Relaxed structures from a DFT study of these cases:
- (cyclopentadienyl)tris(dimethylamido)hafnium adsorbed on a full inhibitor layer of trimethylamine (bound by NMe3 → C3H8N* + ½ H2; 3.2 per nm²) on bare Ru(0001)
- the reaction HfCp(NMe2)3 → C11H22HfN3* + H* (by C-H scission; HfCp(NMe2)3 = (cyclopentadienyl)tris(dimethylamido)hafnium) at a full inhibitor layer of trimethylamine (bound by NMe3 → C3H8N* + ½ H2; 3.2 per nm²) on bare Ru(0001)
- the reaction [C3H8N]* + HfCp(NMe2)3 → NMe2* + [C3H8N]Hf(C5H5)(NMe2)2* (HfCp(NMe2)3 = (cyclopentadienyl)tris(dimethylamido)hafnium) at a full inhibitor layer of trimethylamine (bound by NMe3 → C3H8N* + ½ H2; 3.2 per nm²) on bare Ru(0001)
- the reaction HfCp(NMe2)3 → Hf(C5H5)(NMe2)2* + NMe2* (HfCp(NMe2)3 = (cyclopentadienyl)tris(dimethylamido)hafnium) at a full inhibitor layer of trimethylamine (bound by NMe3 → C3H8N* + ½ H2; 3.2 per nm²) on bare Ru(0001)
- (cyclopentadienyl)tris(dimethylamido)hafnium adsorbed on a full inhibitor layer of trimethylamine (bound by NMe3 → C3H8N* + ½ H2; 3.2 per nm²), less one molecule per cell, on bare Ru(0001)
- the reaction HfCp(NMe2)3 → C11H22HfN3* + H* (by C-H scission; HfCp(NMe2)3 = (cyclopentadienyl)tris(dimethylamido)hafnium) at a full inhibitor layer of trimethylamine (bound by NMe3 → C3H8N* + ½ H2; 3.2 per nm²), less one molecule per cell, on bare Ru(0001)
- the reaction HfCp(NMe2)3 → Hf(C5H5)(NMe2)2* + NMe2* (HfCp(NMe2)3 = (cyclopentadienyl)tris(dimethylamido)hafnium) at a full inhibitor layer of trimethylamine (bound by NMe3 → C3H8N* + ½ H2; 3.2 per nm²), less one molecule per cell, on bare Ru(0001)
- the reaction [C3H8N]* + HfCp(NMe2)3 → NMe2* + [C3H8N]Hf(C5H5)(NMe2)2* (HfCp(NMe2)3 = (cyclopentadienyl)tris(dimethylamido)hafnium) at a full inhibitor layer of trimethylamine (bound by NMe3 → C3H8N* + ½ H2; 3.2 per nm²), less one molecule per cell, on bare Ru(0001)

They can include metastable forms and reference structures, such as a clean host or a free molecule. Learned potentials proposed many of the starting structures, and made any amorphous part.

A slab (C23H55HfN7Ru100), relaxed in r2SCAN+rVV10 with the first 50 atoms held:
186
Lattice="13.485 0 0 -6.7425 11.6784 0 0 0 27.5" pbc="T T F"
Ru 0 1.557 6
Ru 2.697 1.557 6
Ru 5.394 1.557 6
Ru 8.091 1.557 6
Ru 10.788 1.557 6
Ru -1.349 3.893 6
Ru 1.348 3.893 6
Ru 4.045 3.893 6
Ru 6.742 3.893 6
Ru 9.439 3.893 6
Ru -2.697 6.229 6
Ru 0 6.229 6
Ru 2.697 6.229 6
Ru 5.394 6.229 6
Ru 8.091 6.229 6
Ru -4.046 8.564 6
Ru -1.349 8.564 6
Ru 1.348 8.564 6
Ru 4.045 8.564 6
Ru 6.742 8.564 6
Ru -5.394 10.9 6
Ru -2.697 10.9 6
Ru 0 10.9 6
Ru 2.697 10.9 6
Ru 5.394 10.9 6
Ru 1.348 0.779 8.126
Ru 4.045 0.779 8.126
Ru 6.742 0.779 8.126
Ru 9.439 0.779 8.126
Ru 12.136 0.779 8.126
Ru 0 3.114 8.126
Ru 2.697 3.114 8.126
Ru 5.394 3.114 8.126
Ru 8.091 3.114 8.126
Ru 10.788 3.114 8.126
Ru -1.349 5.45 8.126
Ru 1.348 5.45 8.126
Ru 4.045 5.45 8.126
Ru 6.742 5.45 8.126
Ru 9.439 5.45 8.126
Ru -2.697 7.786 8.126
Ru 0 7.786 8.126
Ru 2.697 7.786 8.126
Ru 5.394 7.786 8.126
Ru 8.091 7.786 8.126
Ru -4.046 10.121 8.126
Ru -1.349 10.121 8.126
Ru 1.348 10.121 8.126
Ru 4.045 10.121 8.126
Ru 6.742 10.121 8.126
Ru -0.015 1.557 10.241
Ru 5.392 1.556 10.238
Ru 8.095 1.565 10.24
Ru 10.783 1.559 10.239
Ru 4.041 3.883 10.24
Ru 6.746 3.89 10.235
Ru 9.436 3.891 10.248
Ru -2.695 6.239 10.248
Ru 8.095 6.219 10.246
Ru -4.035 8.566 10.243
Ru -1.341 8.567 10.233
Ru -5.395 10.888 10.245
Ru 5.392 10.904 10.248
Ru 2.7 1.564 10.259
Ru -1.354 3.889 10.255
Ru 1.348 3.888 10.252
Ru 0 6.238 10.258
Ru 2.693 6.234 10.254
Ru 5.395 6.237 10.253
Ru 1.349 8.563 10.26
Ru 4.046 8.561 10.252
Ru 6.732 8.56 10.265
Ru -2.696 10.89 10.252
Ru -0.004 10.899 10.257
Ru 2.702 10.903 10.256
Ru 4.049 0.736 12.282
Ru 1.327 0.795 12.297
Ru 6.734 0.79 12.312
Ru 9.452 0.765 12.348
Ru 10.828 3.111 12.284
Ru -0.031 3.16 12.294
Ru 5.337 3.176 12.331
Ru -1.316 5.436 12.288
Ru 9.46 5.414 12.349
Ru 1.317 5.472 12.29
Ru 4.057 5.455 12.323
Ru 6.754 5.461 12.273
Ru 0.001 7.79 12.311
Ru 2.693 7.801 12.309
Ru 5.372 7.769 12.298
Ru 8.108 7.781 12.309
Ru -1.362 10.115 12.306
Ru 1.34 10.081 12.292
Ru 4.023 10.095 12.29
Ru 6.729 10.104 12.336
Ru -4.005 10.156 12.289
Ru 12.205 0.776 12.364
Ru 2.684 3.112 12.358
Ru 8.059 3.068 12.356
Ru -2.759 7.796 12.365
C -0.132 0.402 14.149
C 7.747 1.925 14.141
C -3.933 7.403 14.13
H 0.955 0.761 14.204
H 6.866 1.184 14.189
C 4.526 3.987 14.152
H 4.291 5.106 14.234
H 8.441 7.698 14.19
N 8.953 1.125 14.488
N 3.26 3.285 14.499
N 9.587 5.966 14.507
N 6.663 10.636 14.495
H 4.222 1.409 14.606
H 10.162 2.828 14.635
H -1.798 6.023 14.63
H 4.575 10.52 14.602
H 2.164 5.051 14.848
H 7.516 5.802 14.837
H -4.736 10.548 14.807
H 1.137 11.023 14.765
H -3.527 8.03 14.935
H -0.569 0.995 14.971
H 7.462 2.595 14.972
H 5.274 3.883 14.958
H 0.231 7.371 14.97
C 9.919 1.938 15.227
C 3.556 2.037 15.211
C -2.651 5.682 15.228
H -1.906 9.345 15.233
C 5.447 10.218 15.195
C 2.366 4.097 15.343
H 5.436 9.133 15.306
C -5.663 10.307 15.339
C 1.873 11.627 15.304
H 10.828 1.364 15.398
H 2.636 1.49 15.413
H -2.554 4.614 15.415
C 8.453 5.584 15.36
H 1.421 3.569 15.479
H 0.67 8.999 15.49
H 2.762 11.021 15.472
H 8.499 4.515 15.567
H 7.811 9.243 15.571
H 1.813 7.668 15.701
C 0.746 7.942 15.767
H -0.885 11.676 16.009
H 4.061 2.262 16.162
H 9.49 2.25 16.192
H -2.637 6.229 16.184
C -2.113 9.835 16.178
H 5.391 10.701 16.183
H 8.198 0.258 16.272
H 2.837 4.282 16.319
H 8.484 6.145 16.306
H -5.7 10.881 16.276
C -1.568 11.073 16.587
H -0.161 5.641 16.69
N 0.19 7.69 17.079
H -3.522 8.449 17.215
C -2.965 9.376 17.215
C 0.307 6.297 17.442
H 1.363 5.992 17.511
H 2.438 8.848 17.833
H 3.09 10.501 17.785
C -2.084 11.381 17.869
Hf -0.601 9.263 18.091
C -2.947 10.333 18.257
H 4.876 0.588 18.447
H -0.166 6.112 18.407
C 2.451 9.806 18.354
H 8.493 0.676 18.54
N 1.109 10.333 18.512
C 1.173 11.634 19.144
H -3.48 10.267 19.194
H 6.921 0.372 19.303
H 2.944 9.659 19.329
H -3.122 7.918 19.605
N -1.07 8.317 19.838
H 1.668 11.579 20.125
C -2.32 7.781 20.329
H 0.947 8.447 20.438
H -2.235 6.702 20.528
C -0.007 8.054 20.795
H 0.115 6.974 20.968
H -2.626 8.256 21.274
H -0.22 8.516 21.77

A slab (C23H55HfN7Ru100), relaxed in r2SCAN+rVV10 with the first 50 atoms held:
186
Lattice="13.485 0 0 -6.7425 11.6784 0 0 0 27.5" pbc="T T F"
Ru 0 1.557 6
Ru 2.697 1.557 6
Ru 5.394 1.557 6
Ru 8.091 1.557 6
Ru 10.788 1.557 6
Ru -1.349 3.893 6
Ru 1.348 3.893 6
Ru 4.045 3.893 6
Ru 6.742 3.893 6
Ru 9.439 3.893 6
Ru -2.697 6.229 6
Ru 0 6.229 6
Ru 2.697 6.229 6
Ru 5.394 6.229 6
Ru 8.091 6.229 6
Ru -4.046 8.564 6
Ru -1.349 8.564 6
Ru 1.348 8.564 6
Ru 4.045 8.564 6
Ru 6.742 8.564 6
Ru -5.394 10.9 6
Ru -2.697 10.9 6
Ru 0 10.9 6
Ru 2.697 10.9 6
Ru 5.394 10.9 6
Ru 1.348 0.779 8.126
Ru 4.045 0.779 8.126
Ru 6.742 0.779 8.126
Ru 9.439 0.779 8.126
Ru 12.136 0.779 8.126
Ru 0 3.114 8.126
Ru 2.697 3.114 8.126
Ru 5.394 3.114 8.126
Ru 8.091 3.114 8.126
Ru 10.788 3.114 8.126
Ru -1.349 5.45 8.126
Ru 1.348 5.45 8.126
Ru 4.045 5.45 8.126
Ru 6.742 5.45 8.126
Ru 9.439 5.45 8.126
Ru -2.697 7.786 8.126
Ru 0 7.786 8.126
Ru 2.697 7.786 8.126
Ru 5.394 7.786 8.126
Ru 8.091 7.786 8.126
Ru -4.046 10.121 8.126
Ru -1.349 10.121 8.126
Ru 1.348 10.121 8.126
Ru 4.045 10.121 8.126
Ru 6.742 10.121 8.126
Ru -0.011 1.556 10.239
Ru 5.393 1.557 10.232
Ru 8.101 1.569 10.233
Ru 10.788 1.557 10.234
Ru 4.045 3.883 10.241
Ru 6.752 3.889 10.235
Ru 9.44 3.886 10.245
Ru -2.692 6.222 10.235
Ru 8.097 6.236 10.249
Ru -4.06 8.566 10.243
Ru 6.739 8.557 10.241
Ru -5.393 10.887 10.241
Ru -2.703 10.897 10.242
Ru 2.708 10.903 10.243
Ru 5.393 10.904 10.246
Ru 2.702 1.567 10.261
Ru -1.35 3.89 10.257
Ru 1.356 3.891 10.271
Ru 2.695 6.236 10.267
Ru 5.395 6.239 10.257
Ru -0.001 6.253 10.258
Ru -1.334 8.571 10.257
Ru 1.345 8.563 10.261
Ru 4.06 8.559 10.251
Ru 0 10.893 10.257
Ru 4.057 0.732 12.278
Ru 1.333 0.791 12.297
Ru 6.752 0.799 12.303
Ru 9.458 0.76 12.339
Ru 8.073 3.059 12.346
Ru 10.835 3.112 12.285
Ru -0.027 3.152 12.292
Ru 5.351 3.17 12.322
Ru -1.333 5.412 12.275
Ru 1.318 5.447 12.298
Ru 4.061 5.442 12.327
Ru 9.433 5.402 12.336
Ru 6.753 5.47 12.271
Ru -2.722 7.798 12.291
Ru 2.74 7.803 12.317
Ru 5.402 7.766 12.294
Ru -4.011 10.148 12.282
Ru 1.354 10.125 12.293
Ru 4.044 10.11 12.274
Ru 6.747 10.09 12.335
Ru -1.367 10.15 12.314
Ru 12.21 0.768 12.357
Ru 2.699 3.097 12.368
Ru 0.031 7.762 12.449
Ru 8.165 7.765 12.366
H -0.021 9.401 13.349
C -0.152 0.406 14.145
C 7.765 1.905 14.135
C -4.16 7.359 14.133
H 0.941 0.752 14.196
H 6.902 1.14 14.177
C 4.566 3.936 14.163
H 4.295 5.046 14.244
H -3.053 7.656 14.187
H 2.552 8.549 14.3
N 8.986 1.13 14.485
H 4.341 1.339 14.544
N 3.326 3.192 14.512
N 9.301 5.92 14.501
H 4.544 10.519 14.543
N 6.635 10.641 14.498
H 10.176 2.853 14.576
H 7.198 5.96 14.59
H 0.493 6.155 14.631
C 0.161 7.212 14.566
H -2.126 5.612 14.826
H 1.264 10.971 14.819
H 2.196 4.904 14.923
H -0.899 7.217 14.852
H -4.779 10.527 14.867
H -0.574 1.004 14.971
H 7.458 2.551 14.978
H 5.322 3.848 14.965
H -4.561 7.97 14.954
H -2.261 9.501 14.961
C 3.663 1.929 15.178
C 9.946 1.976 15.193
C 8.047 5.603 15.19
C 5.401 10.216 15.16
H 7.97 4.527 15.336
H 2.747 7.045 15.255
C 2.301 8.05 15.287
H 5.395 9.131 15.266
C 1.939 11.653 15.342
H 2.76 1.352 15.368
H 10.863 1.419 15.375
C 2.43 3.951 15.396
C -3.064 5.555 15.381
C -5.722 10.334 15.387
H 1.501 3.396 15.537
N 0.891 8.028 15.497
H 2.856 11.121 15.587
H 10.294 4.533 15.732
H 7.718 9.284 15.674
H -0.756 11.488 15.85
C -2.114 9.744 16.009
H 4.176 2.132 16.13
H 2.809 8.642 16.052
H 5.31 10.696 16.149
H 9.518 2.311 16.152
H 8.015 6.114 16.166
H -3.018 6.228 16.247
H 8.213 0.322 16.273
H -5.775 10.955 16.293
H 2.912 4.129 16.37
C -1.31 10.809 16.48
H 0.855 5.84 16.833
H -0.581 4.835 17.076
H -3.343 8.247 17.113
Hf -0.196 8.631 17.134
C -2.684 9.102 17.137
C 0.064 5.599 17.542
N -0.696 6.783 17.906
C -1.383 10.822 17.892
H 1.967 7.262 18.349
N 1.373 9.291 18.273
C -2.231 9.77 18.298
H 0.526 5.132 18.427
H 3.298 8.423 18.442
H 1.217 11.383 18.419
H -2.375 5.624 18.466
H 2.869 10.763 18.465
H -0.888 11.515 18.554
C 2.256 8.237 18.748
C 1.833 10.562 18.781
C -1.711 6.408 18.866
H -2.329 7.257 19.152
H -2.477 9.52 19.319
H -1.263 5.999 19.784
H 2.246 8.163 19.846
H 1.827 10.589 19.882

A slab (C23H55HfN7Ru100), relaxed in r2SCAN+rVV10 with the first 50 atoms held:
186
Lattice="13.485 0 0 -6.7425 11.6784 0 0 0 27.5" pbc="T T F"
Ru 0 1.557 6
Ru 2.697 1.557 6
Ru 5.394 1.557 6
Ru 8.091 1.557 6
Ru 10.788 1.557 6
Ru -1.349 3.893 6
Ru 1.348 3.893 6
Ru 4.045 3.893 6
Ru 6.742 3.893 6
Ru 9.439 3.893 6
Ru -2.697 6.229 6
Ru 0 6.229 6
Ru 2.697 6.229 6
Ru 5.394 6.229 6
Ru 8.091 6.229 6
Ru -4.046 8.564 6
Ru -1.349 8.564 6
Ru 1.348 8.564 6
Ru 4.045 8.564 6
Ru 6.742 8.564 6
Ru -5.394 10.9 6
Ru -2.697 10.9 6
Ru 0 10.9 6
Ru 2.697 10.9 6
Ru 5.394 10.9 6
Ru 1.348 0.779 8.126
Ru 4.045 0.779 8.126
Ru 6.742 0.779 8.126
Ru 9.439 0.779 8.126
Ru 12.136 0.779 8.126
Ru 0 3.114 8.126
Ru 2.697 3.114 8.126
Ru 5.394 3.114 8.126
Ru 8.091 3.114 8.126
Ru 10.788 3.114 8.126
Ru -1.349 5.45 8.126
Ru 1.348 5.45 8.126
Ru 4.045 5.45 8.126
Ru 6.742 5.45 8.126
Ru 9.439 5.45 8.126
Ru -2.697 7.786 8.126
Ru 0 7.786 8.126
Ru 2.697 7.786 8.126
Ru 5.394 7.786 8.126
Ru 8.091 7.786 8.126
Ru -4.046 10.121 8.126
Ru -1.349 10.121 8.126
Ru 1.348 10.121 8.126
Ru 4.045 10.121 8.126
Ru 6.742 10.121 8.126
Ru -0.011 1.555 10.239
Ru 5.393 1.556 10.232
Ru 8.101 1.57 10.232
Ru 10.788 1.558 10.235
Ru 4.046 3.882 10.24
Ru 6.752 3.89 10.236
Ru 9.442 3.887 10.246
Ru -2.691 6.223 10.235
Ru 8.095 6.237 10.249
Ru -4.061 8.565 10.243
Ru 6.739 8.558 10.242
Ru -5.393 10.887 10.241
Ru -2.703 10.897 10.243
Ru 2.709 10.903 10.243
Ru 5.391 10.904 10.246
Ru 2.703 1.568 10.261
Ru -1.35 3.889 10.258
Ru 1.356 3.89 10.269
Ru 2.694 6.236 10.266
Ru 5.396 6.24 10.258
Ru -0.001 6.255 10.26
Ru -1.333 8.572 10.259
Ru 1.345 8.563 10.261
Ru 4.059 8.56 10.252
Ru -0.001 10.892 10.258
Ru 4.058 0.732 12.279
Ru 1.335 0.793 12.297
Ru 6.752 0.8 12.303
Ru 9.456 0.76 12.339
Ru 8.073 3.062 12.347
Ru 10.836 3.112 12.286
Ru -0.026 3.153 12.294
Ru 5.349 3.17 12.324
Ru -1.331 5.414 12.278
Ru 1.321 5.446 12.297
Ru 4.06 5.444 12.327
Ru 9.435 5.402 12.335
Ru 6.752 5.472 12.273
Ru -2.722 7.8 12.291
Ru 2.741 7.801 12.316
Ru 5.399 7.768 12.296
Ru -4.012 10.148 12.283
Ru 1.357 10.122 12.295
Ru 4.04 10.11 12.275
Ru 6.747 10.089 12.335
Ru -1.368 10.154 12.317
Ru 12.211 0.769 12.358
Ru 2.697 3.099 12.367
Ru 8.166 7.764 12.367
Ru 0.032 7.761 12.458
H -0.018 9.403 13.345
C -0.152 0.405 14.145
C 7.763 1.904 14.132
C -4.165 7.356 14.135
H 0.94 0.754 14.197
H 6.898 1.141 14.175
C 4.56 3.938 14.164
H 4.295 5.049 14.247
H -3.062 7.66 14.19
H 2.547 8.558 14.333
N 8.984 1.129 14.483
N 3.315 3.2 14.511
N 9.304 5.915 14.499
H 4.55 10.507 14.546
N 6.639 10.64 14.498
H 4.319 1.343 14.553
H 10.18 2.846 14.576
H 7.201 5.938 14.584
C 0.135 7.244 14.589
H 0.449 6.185 14.665
H -2.121 5.619 14.818
H 1.259 10.97 14.809
H 2.185 4.917 14.903
H -0.928 7.275 14.862
H -2.27 9.522 14.949
H -4.773 10.525 14.854
H 12.905 1.002 14.969
H 7.457 2.552 14.974
H 5.317 3.841 14.963
H -4.575 7.961 14.955
C 3.644 1.938 15.184
C 9.943 1.972 15.195
C 8.052 5.588 15.188
C 5.409 10.21 15.164
H 7.983 4.512 15.332
H 2.719 7.058 15.291
C 2.284 8.068 15.318
H 5.407 9.124 15.27
C 1.935 11.649 15.336
H 2.737 1.366 15.374
H 10.857 1.413 15.384
C 2.417 3.967 15.386
C -3.056 5.557 15.378
C -5.713 10.336 15.382
H 1.486 3.413 15.527
N 0.871 8.058 15.518
H 2.851 11.114 15.579
H 10.309 4.536 15.73
H 7.729 9.288 15.675
H -0.772 11.514 15.841
C -2.131 9.77 15.996
H 4.156 2.143 16.137
H 9.51 2.314 16.149
H 2.791 8.654 16.088
H 8.012 6.1 16.162
H -3.01 6.233 16.242
H 5.317 10.69 16.153
H 8.208 0.315 16.267
H -5.757 10.963 16.285
H 2.895 4.153 16.36
C -1.333 10.839 16.47
H 0.829 5.871 16.857
H -0.609 4.868 17.101
H -3.372 8.28 17.097
Hf -0.226 8.663 17.144
C -2.713 9.135 17.122
C 0.035 5.633 17.566
N -0.723 6.819 17.925
C -1.42 10.86 17.88
N 1.336 9.331 18.29
C -2.272 9.81 18.284
H 1.92 7.301 18.406
H 1.181 11.424 18.398
H 0.495 5.168 18.453
H -2.409 5.669 18.487
H 3.257 8.457 18.473
H 2.832 10.804 18.468
H -0.929 11.555 18.543
C 2.215 8.283 18.784
C 1.792 10.609 18.779
C -1.741 6.452 18.885
H -2.355 7.305 19.169
H -2.528 9.566 19.305
H -1.295 6.043 19.805
H 2.206 8.232 19.884
H 1.777 10.656 19.88

A slab (C12H32N4Ru100), relaxed in r2SCAN+rVV10 with the first 50 atoms held:
148
Lattice="13.485 0 0 -6.7425 11.6784 0 0 0 25" pbc="T T F"
Ru 0 1.557 6
Ru 2.697 1.557 6
Ru 5.394 1.557 6
Ru 8.091 1.557 6
Ru 10.788 1.557 6
Ru -1.349 3.893 6
Ru 1.348 3.893 6
Ru 4.045 3.893 6
Ru 6.742 3.893 6
Ru 9.439 3.893 6
Ru -2.697 6.229 6
Ru 0 6.229 6
Ru 2.697 6.229 6
Ru 5.394 6.229 6
Ru 8.091 6.229 6
Ru -4.046 8.564 6
Ru -1.349 8.564 6
Ru 1.348 8.564 6
Ru 4.045 8.564 6
Ru 6.742 8.564 6
Ru -5.394 10.9 6
Ru -2.697 10.9 6
Ru 0 10.9 6
Ru 2.697 10.9 6
Ru 5.394 10.9 6
Ru 1.348 0.779 8.126
Ru 4.045 0.779 8.126
Ru 6.742 0.779 8.126
Ru 9.439 0.779 8.126
Ru 12.136 0.779 8.126
Ru 0 3.114 8.126
Ru 2.697 3.114 8.126
Ru 5.394 3.114 8.126
Ru 8.091 3.114 8.126
Ru 10.788 3.114 8.126
Ru -1.349 5.45 8.126
Ru 1.348 5.45 8.126
Ru 4.045 5.45 8.126
Ru 6.742 5.45 8.126
Ru 9.439 5.45 8.126
Ru -2.697 7.786 8.126
Ru 0 7.786 8.126
Ru 2.697 7.786 8.126
Ru 5.394 7.786 8.126
Ru 8.091 7.786 8.126
Ru -4.046 10.121 8.126
Ru -1.349 10.121 8.126
Ru 1.348 10.121 8.126
Ru 4.045 10.121 8.126
Ru 6.742 10.121 8.126
Ru 2.689 1.558 10.245
Ru 5.385 1.568 10.241
Ru -1.338 3.894 10.239
Ru 4.042 3.897 10.239
Ru 6.734 3.902 10.244
Ru 9.445 3.903 10.239
Ru -2.705 6.219 10.218
Ru 8.091 6.227 10.243
Ru -4.046 8.562 10.243
Ru 4.044 8.564 10.249
Ru 6.728 8.564 10.249
Ru -5.395 10.91 10.242
Ru 5.391 10.893 10.249
Ru 8.091 1.544 10.257
Ru 0.012 1.557 10.261
Ru 10.778 1.56 10.26
Ru 1.345 3.892 10.255
Ru 0.007 6.235 10.252
Ru 2.696 6.228 10.256
Ru 5.389 6.228 10.255
Ru -1.347 8.571 10.255
Ru 1.348 8.564 10.263
Ru -2.698 10.913 10.257
Ru 0.005 10.9 10.26
Ru 2.699 10.894 10.263
Ru 6.701 0.781 12.308
Ru 12.132 0.791 12.277
Ru 0.014 3.122 12.296
Ru 2.649 3.137 12.295
Ru 5.414 3.107 12.338
Ru 10.725 3.105 12.324
Ru 8.133 3.16 12.299
Ru -1.339 5.438 12.31
Ru 4.056 5.449 12.302
Ru 1.363 5.457 12.304
Ru 6.735 5.465 12.296
Ru -2.695 7.798 12.321
Ru 0.04 7.815 12.301
Ru 2.697 7.775 12.311
Ru 5.386 7.755 12.303
Ru 8.057 7.754 12.264
Ru -4.004 10.112 12.265
Ru -1.326 10.099 12.297
Ru 1.352 10.101 12.31
Ru 4.034 10.093 12.296
Ru 6.777 10.084 12.332
Ru 1.291 0.743 12.396
Ru 9.466 0.744 12.379
Ru 4.018 0.796 12.355
Ru 9.484 5.498 12.366
C -2.818 6.095 14.037
C 5.658 1.993 14.125
C 9.571 2.806 14.132
H -1.672 5.817 14.078
H -2.702 7.315 14.095
H 6.428 1.146 14.159
H 8.46 3.072 14.22
C 0.778 0.077 14.4
H 11.788 1.565 14.407
H -4.177 9.9 14.414
N 4.392 1.328 14.509
H 3.397 3.192 14.496
N 7.216 10.295 14.46
N 9.704 1.395 14.552
H -0.053 0.62 14.842
H 8.262 8.495 14.762
H 6.022 2.652 14.932
H 10.021 3.502 14.857
H 8.271 5.511 14.936
C -5.094 9.566 14.933
H 5.158 10.26 14.886
H 1.661 0.267 15.019
H -1.485 11.144 14.972
C 11.034 1.227 15.133
C 3.513 2.315 15.152
H 7.739 1.208 15.281
C 6.09 9.911 15.325
C 4.625 0.218 15.448
H 11.184 0.193 15.418
H 2.538 1.886 15.364
N -3.179 5.699 15.362
H 6.038 8.822 15.363
C 8.748 0.968 15.584
H -3.07 11.442 15.719
H 2.086 11.566 15.72
C 8.918 5.835 15.755
H 11.139 1.87 16.02
H 8.653 6.872 16.013
H -4.937 9.756 16.007
H 3.974 2.668 16.086
H -1.239 5.885 16.119
H 6.228 10.318 16.338
H 5.113 0.595 16.359
C -2.262 6.151 16.393
H 8.967 1.481 16.531
H -2.307 7.245 16.532
H 8.737 5.214 16.637
H -2.509 5.67 17.342

A slab (C23H55HfN7Ru100), relaxed in r2SCAN+rVV10 with the first 50 atoms held:
186
Lattice="13.485 0 0 -6.7425 11.6784 0 0 0 27.5" pbc="T T F"
Ru 0 1.557 6
Ru 2.697 1.557 6
Ru 5.394 1.557 6
Ru 8.091 1.557 6
Ru 10.788 1.557 6
Ru -1.349 3.893 6
Ru 1.348 3.893 6
Ru 4.045 3.893 6
Ru 6.742 3.893 6
Ru 9.439 3.893 6
Ru -2.697 6.229 6
Ru 0 6.229 6
Ru 2.697 6.229 6
Ru 5.394 6.229 6
Ru 8.091 6.229 6
Ru -4.046 8.564 6
Ru -1.349 8.564 6
Ru 1.348 8.564 6
Ru 4.045 8.564 6
Ru 6.742 8.564 6
Ru -5.394 10.9 6
Ru -2.697 10.9 6
Ru 0 10.9 6
Ru 2.697 10.9 6
Ru 5.394 10.9 6
Ru 1.348 0.779 8.126
Ru 4.045 0.779 8.126
Ru 6.742 0.779 8.126
Ru 9.439 0.779 8.126
Ru 12.136 0.779 8.126
Ru 0 3.114 8.126
Ru 2.697 3.114 8.126
Ru 5.394 3.114 8.126
Ru 8.091 3.114 8.126
Ru 10.788 3.114 8.126
Ru -1.349 5.45 8.126
Ru 1.348 5.45 8.126
Ru 4.045 5.45 8.126
Ru 6.742 5.45 8.126
Ru 9.439 5.45 8.126
Ru -2.697 7.786 8.126
Ru 0 7.786 8.126
Ru 2.697 7.786 8.126
Ru 5.394 7.786 8.126
Ru 8.091 7.786 8.126
Ru -4.046 10.121 8.126
Ru -1.349 10.121 8.126
Ru 1.348 10.121 8.126
Ru 4.045 10.121 8.126
Ru 6.742 10.121 8.126
Ru 2.706 1.549 10.235
Ru 5.379 1.544 10.221
Ru 8.089 1.548 10.248
Ru -0.006 1.555 10.228
Ru -1.342 3.9 10.226
Ru 1.342 3.915 10.211
Ru 6.735 3.889 10.249
Ru 5.381 6.233 10.244
Ru 8.09 6.229 10.244
Ru 4.036 8.565 10.24
Ru -5.392 10.894 10.235
Ru -2.701 10.906 10.241
Ru 0.006 10.897 10.236
Ru 10.786 1.558 10.253
Ru 4.035 3.916 10.256
Ru 9.452 3.896 10.251
Ru -2.706 6.219 10.258
Ru 0.024 6.24 10.292
Ru 2.664 6.231 10.277
Ru 1.35 8.538 10.269
Ru -4.058 8.558 10.251
Ru -1.337 8.553 10.252
Ru 6.746 8.578 10.267
Ru 2.699 10.895 10.25
Ru 5.405 10.893 10.267
Ru 6.746 0.742 12.274
Ru 1.326 0.763 12.295
Ru 12.152 0.804 12.271
Ru 0.024 3.135 12.277
Ru 2.692 3.144 12.266
Ru 5.369 3.111 12.299
Ru 8.12 3.122 12.272
Ru 10.737 3.094 12.326
Ru -1.393 5.444 12.28
Ru 4.044 5.434 12.295
Ru 6.682 5.436 12.26
Ru 8.109 7.732 12.345
Ru -2.691 7.8 12.265
Ru 5.406 7.782 12.269
Ru -4.001 10.123 12.279
Ru -1.358 10.123 12.26
Ru 4.065 10.147 12.274
Ru 1.352 10.151 12.257
Ru 9.443 0.744 12.363
Ru 4.076 0.814 12.36
Ru 9.407 5.454 12.369
Ru 6.817 10.134 12.405
Ru -0.013 7.847 12.453
Ru 2.755 7.799 12.455
Ru 1.265 5.423 12.687
C 5.036 1.629 14.108
H 2.341 2.649 14.134
H 5.628 2.636 14.053
C 9.598 2.784 14.098
H 8.508 3.136 14.137
N 0.609 3.959 14.121
C 0.917 0.444 14.348
H 5.89 0.9 14.253
H 6.523 5.428 14.332
H 5.454 7.928 14.332
H 4.176 10.043 14.332
C 8.452 7.204 14.387
H -3.886 10.393 14.362
H -1.416 4.407 14.469
N 9.545 1.387 14.591
H -2.299 8.101 14.641
N 3.335 8.107 14.556
H -1.168 10.115 14.554
H 0.593 10.202 14.641
N -5.987 10.675 14.62
H 0.016 0.963 14.68
H 11.617 1.181 14.654
N 8.594 5.771 14.731
H 4.566 6.406 14.724
H -4.091 7.66 14.677
N -0.214 8.239 14.655
C 1.757 3.348 14.788
H 2.45 10.009 14.779
H 1.758 0.814 14.944
H 10.043 3.437 14.86
Hf 1.537 7.043 14.88
C 4.598 7.481 14.91
C 3.398 9.5 14.934
H 7.498 1.459 15.016
C -0.536 4.07 15.031
H -1.453 6.579 14.966
H 7.66 7.633 15.027
C -0.269 9.644 15.011
C 7.289 5.247 15.111
C -4.691 10.203 15.103
H 2.452 4.082 15.181
C -1.439 7.647 15.165
C 10.763 1.097 15.33
H 7.327 4.177 15.301
N 4.352 1.77 15.403
H -0.773 3.08 15.438
H 4.585 3.844 15.446
H -4.723 9.159 15.37
H 5.584 10.821 15.421
C 8.425 1.196 15.517
H 1.436 2.682 15.598
H -2.997 5.813 15.654
C 6.549 10.433 15.707
H -2.403 11.391 15.697
H 10.706 0.099 15.751
H 8.374 0.155 15.839
H -0.369 4.75 15.865
C 9.453 5.625 15.917
H 6.47 9.362 15.9
H 6.924 5.763 16.017
H 4.86 7.666 15.963
H 3.719 9.621 15.981
H -4.418 10.787 15.992
C 4.687 2.988 16.118
H -0.359 9.781 16.101
H 10.89 1.816 16.156
H -1.567 7.838 16.242
C 4.561 0.619 16.254
H 9.371 4.615 16.321
H 8.552 1.836 16.405
H 5.721 2.974 16.511
H 5.606 0.555 16.615
H 6.885 10.94 16.626
H 9.14 6.335 16.698
H 3.731 5.661 16.909
H 4.007 3.116 16.965
H 1.36 4.431 16.97
C 1.518 5.491 17.049
C 2.772 6.139 17.039
H 3.904 0.673 17.125
C 0.522 6.458 17.287
C 2.545 7.507 17.297
H -0.535 6.268 17.385
C 1.159 7.711 17.43
H 3.302 8.269 17.387
H 0.674 8.653 17.635
